Relaxed point defects in FeCo3B4 (Pm)

Each is one defect in a periodic cell, named by the atoms that it adds and removes. Nearby atoms may have rearranged, and its site needn't be the most stable one. Unless it was free, the lattice is the bulk crystal's, which may come from another functional.

Si in place of one Fe atom (B48Co36Fe11Si, net moment 9.3 μB), relaxed in r2SCAN:
96
Lattice="-7.7928 0 -5.1542 7.8948 0 -5.2442 -0.051 -9.0355 5.1992" pbc="T T T"
B 0.058 -1.526 -8.827
B -0.918 0 -8.44
Co 1.054 -3.011 -7.828
Co -2.871 0 -7.791
Co 1.035 0 -7.774
Co -0.923 -4.514 -7.062
Co 2.998 -1.502 -7.088
Co -0.915 -1.521 -7.024
B 1.073 -4.512 -6.337
B -2.853 -1.507 -6.308
B 1.075 -1.514 -6.313
B 5.824 0 -6.055
B 2.025 -3.012 -5.973
B -5.751 0 -6.006
B -1.916 -3.016 -5.947
B -1.901 0 -5.942
B 2.013 0 -5.94
Fe 0.065 -5.99 -5.192
Fe -3.876 -2.988 -5.174
Fe 0.062 -3.027 -5.197
Fe 4.002 -2.994 -5.224
Fe -3.859 0 -5.178
Fe 0.063 0 -5.19
Fe 3.963 0 -5.224
Co -1.868 -7.596 -4.487
Co 1.89 -7.634 -4.502
Co 2.012 -4.512 -4.461
Co 1.999 -1.518 -4.452
Co -5.954 -1.402 -4.457
Co 5.976 -1.44 -4.532
Co -1.935 -4.507 -4.435
Co -1.924 -1.515 -4.434
B -3.903 -4.514 -3.666
B 0.012 -4.52 -3.689
B 3.941 -4.521 -3.711
B -3.929 -1.504 -3.677
B 0.008 -1.511 -3.684
B 3.943 -1.503 -3.718
B 0.007 -7.509 -3.628
B 2.944 -6.029 -3.365
B 2.965 -3.018 -3.362
B 6.869 -3.015 -3.39
B -0.969 0 -3.361
B 2.965 0 -3.368
B -4.879 -6.018 -3.317
B -0.975 -6.02 -3.345
B -4.9 -3.007 -3.32
B -0.966 -3.01 -3.329
B -4.902 0 -3.3
Co 4.921 -3.002 -2.653
Co -2.923 -6.034 -2.608
Co 1.003 -6.024 -2.628
Co 4.917 -6.041 -2.648
Co -2.927 -2.994 -2.603
Co 0.985 -3.018 -2.622
Co -2.942 0 -2.639
Co 1 0 -2.626
Co 2.947 -7.533 -1.889
Co -0.974 -4.521 -1.863
Co 2.96 -4.521 -1.874
Co 2.964 -1.521 -1.895
Co -4.879 -7.515 -1.85
Co -0.966 -7.515 -1.825
Co -4.883 -4.515 -1.829
Co -0.932 -1.437 -1.786
B 4.911 -7.516 -1.18
B 4.943 -4.522 -1.16
B 1.047 -1.539 -1.189
B -6.797 -7.497 -1.144
B -2.904 -7.529 -1.109
B 1.024 -7.522 -1.114
B -2.901 -4.514 -1.115
B 1.022 -4.524 -1.137
B -2.932 -1.52 -1.135
B 1.974 -6.023 -0.774
B 5.898 -6.024 -0.799
B -1.946 -3.011 -0.754
B 1.959 -3.021 -0.761
B -5.885 -6.015 -0.717
B -1.967 -6.02 -0.748
Fe -3.927 -6.048 0.025
Fe 0.011 -6.008 0.002
Fe 3.951 -6.042 -0.025
Fe 0.014 -3.045 0.007
Si -0.056 0 -0.041
Co 1.948 -7.518 0.748
Co 1.961 -4.523 0.738
Co -1.975 -7.521 0.765
Co -1.986 -4.528 0.764
B -3.98 -7.532 1.522
B -0.043 -7.525 1.515
B 3.892 -7.533 1.481
B -0.039 -4.516 1.51
B -1.017 -6.025 1.87
Co 0.934 -6.017 2.577
Co -0.983 -7.598 3.413

Si in place of one Co atom (B48Co35Fe12Si, net moment 10.6 μB), relaxed in r2SCAN:
96
Lattice="-7.7928 0 -5.1542 7.8948 0 -5.2442 -0.051 -9.0355 5.1992" pbc="T T T"
B 0.074 -1.498 -8.884
B -0.938 -0.012 -8.526
Co 1.042 -3.006 -7.824
Co -0.906 -4.521 -7.05
Co -0.918 -1.488 -7.056
Co 3.002 -1.511 -7.077
B 1.057 -4.514 -6.335
B -2.865 -1.504 -6.306
B 1.072 -1.505 -6.34
B 2.012 -3.014 -5.973
B -5.836 -0.015 -5.997
B 2.013 -0.005 -5.974
B 5.947 -0.001 -5.986
B -1.904 -3.006 -5.949
Fe 0.094 -8.961 -5.173
Fe 0.094 -6.098 -5.173
Fe -3.86 -3.022 -5.178
Fe 0.06 -2.997 -5.203
Fe 3.984 -3.002 -5.223
Fe 0.06 -0.012 -5.207
Fe 3.988 -0.017 -5.229
Co 1.994 -4.531 -4.472
Co 1.999 -1.512 -4.464
Co 5.937 -1.501 -4.484
Co -1.954 -7.53 -4.445
Si 1.928 -7.53 -4.405
Co -1.907 -4.523 -4.439
Co -5.849 -1.493 -4.427
Co -1.943 -1.495 -4.44
B -3.906 -4.515 -3.666
B 0.023 -4.525 -3.685
B 3.942 -4.505 -3.718
B -3.902 -1.518 -3.673
B 0.009 -1.513 -3.694
B 3.938 -1.508 -3.711
B -0.107 -7.53 -3.631
B 2.955 -3.012 -3.36
B 6.878 -3.007 -3.377
B 2.957 -0.006 -3.377
B -4.887 -6.017 -3.333
B -0.989 -6.012 -3.326
B 3.012 -5.992 -3.301
B -4.889 -3.012 -3.315
B -0.966 -3.017 -3.332
B -4.832 -0.032 -3.257
B -0.966 -0.005 -3.344
Co 1.027 -8.974 -2.676
Co 1.027 -6.085 -2.676
Co 0.99 -0.01 -2.654
Co -2.942 -9.032 -2.593
Co -2.942 -6.027 -2.593
Co 4.932 -6.013 -2.623
Co -2.926 -3.017 -2.599
Co 0.991 -3.018 -2.625
Co 4.918 -3.007 -2.644
Co -2.912 -0.01 -2.578
Co -4.903 -7.53 -1.869
Co 2.966 -7.53 -1.865
Co -0.969 -4.536 -1.856
Co 2.951 -4.513 -1.878
Co -0.957 -1.503 -1.851
Co 2.958 -1.508 -1.875
Co -0.987 -7.53 -1.812
Co -4.886 -4.516 -1.83
B -6.849 -7.53 -1.185
B 4.951 -7.53 -1.152
B 4.953 -4.51 -1.154
B -2.926 -7.53 -1.113
B 1.015 -7.53 -1.114
B -2.916 -4.52 -1.106
B 1.021 -4.519 -1.141
B -2.891 -1.513 -1.109
B 1.006 -1.51 -1.136
B -5.887 -6.008 -0.798
B 1.962 -6.019 -0.775
B 5.896 -6.023 -0.787
B 1.961 -3.009 -0.774
B -1.977 -9.035 -0.742
B -1.977 -6.025 -0.742
B -1.955 -3.017 -0.75
Fe -3.976 -8.964 0.038
Fe -3.976 -6.095 0.038
Fe 0.009 -6.011 -0.008
Fe 3.937 -6.007 -0.029
Fe 0.009 -3.026 -0.004
Co 1.949 -7.53 0.727
Co 1.948 -4.512 0.735
Co -1.973 -7.53 0.753
Co -1.994 -4.529 0.759
B -0.033 -7.53 1.497
B 3.885 -7.53 1.462
B -0.042 -4.51 1.505
B -3.889 -7.53 1.584
B -1.017 -6.018 1.856
Co 0.939 -6.014 2.545
Co -1.018 -7.53 3.327

Si in place of one B atom (B47Co36Fe12Si, net moment 11.9 μB), relaxed in r2SCAN:
96
Lattice="-7.7928 0 -5.1542 7.8948 0 -5.2442 -0.051 -9.0355 5.1992" pbc="T T T"
B 0.042 -1.519 -8.887
Co 1.034 -3.012 -7.813
Co -0.915 -4.515 -7.055
Co 3.015 -1.581 -7.025
Co -0.932 -1.517 -7.047
B 1.065 -4.514 -6.344
B -2.849 -1.512 -6.323
B 1.062 -1.519 -6.311
B -1.897 -3.016 -5.955
B 2.008 -3.027 -5.95
Fe 0.074 -9.034 -5.18
Fe 0.048 -6.008 -5.211
Fe -3.85 -3.037 -5.195
Fe 0.064 -3.018 -5.197
Fe 3.991 -3.027 -5.209
Co 1.97 -7.412 -4.501
Co 1.995 -4.528 -4.461
Co -5.874 -1.621 -4.456
Co 2.001 -1.502 -4.456
Co 5.915 -1.509 -4.485
Co -1.929 -7.524 -4.44
Co -1.916 -4.519 -4.436
Co -1.915 -1.514 -4.448
B -0.009 -7.514 -3.688
B -3.904 -4.529 -3.662
B 0.015 -4.518 -3.685
B 3.94 -4.504 -3.707
B -3.829 -1.595 -3.688
B 0.02 -1.505 -3.687
B 3.935 -1.505 -3.707
B 2.97 -5.998 -3.35
B 2.954 -3.01 -3.357
B 6.873 -3.015 -3.377
B -1.001 -9.034 -3.343
B -4.89 -6.023 -3.312
B -0.971 -6.017 -3.332
B -4.874 -3.035 -3.305
B -0.959 -3.014 -3.334
Co -2.933 -9.034 -2.605
Co 0.885 -9.034 -2.555
Co -2.933 -6.021 -2.599
Co 0.983 -6.021 -2.614
Co 4.936 -5.998 -2.643
Co -2.908 -3.034 -2.598
Co 0.994 -3.012 -2.633
Co 4.911 -3.012 -2.644
Co -0.966 -4.518 -1.856
Co 2.953 -4.525 -1.878
Co -0.958 -1.506 -1.855
Co 2.951 -1.503 -1.877
Co -4.893 -7.53 -1.832
Co -0.983 -7.515 -1.848
Co 2.964 -7.452 -1.826
Co -4.891 -4.508 -1.833
B 4.956 -7.522 -1.157
B 4.951 -4.516 -1.16
B 1.015 -1.506 -1.155
B -6.829 -7.526 -1.11
B -2.9 -7.521 -1.123
B 1.011 -7.514 -1.112
B -2.893 -4.517 -1.115
B 1.014 -4.518 -1.145
B -2.888 -1.511 -1.112
B -1.945 -9.034 -0.761
B 1.981 -9.034 -0.769
B 5.901 -9.034 -0.787
B -5.874 -6.004 -0.764
B -1.948 -6.017 -0.755
B 1.957 -6.005 -0.751
B 5.889 -6.018 -0.796
B -1.955 -3.015 -0.751
B 1.97 -3.029 -0.809
B -5.881 -9.034 -0.71
Fe -3.885 -9.034 -0.026
Fe 0.013 -9.034 -0.007
Fe 3.935 -9.034 -0.031
Fe -3.901 -5.995 0.004
Fe 0.013 -6.015 0.002
Fe 3.94 -6.006 -0.01
Fe -0.003 -3.025 -0.012
Co 1.95 -7.531 0.743
Co 1.944 -4.504 0.738
Co -1.966 -7.518 0.751
Co -1.967 -4.514 0.763
B -0.031 -7.527 1.512
B 3.884 -7.527 1.492
B -3.88 -7.438 1.512
B -0.036 -4.514 1.514
B 2.904 -9.034 1.842
Si -5.043 -9.034 1.896
B -1.004 -9.034 1.86
B -1.01 -6.018 1.865
Co -2.937 -9.034 2.611
Co 0.946 -9.034 2.579
Co 0.943 -6.02 2.567
Co -1.009 -7.527 3.344
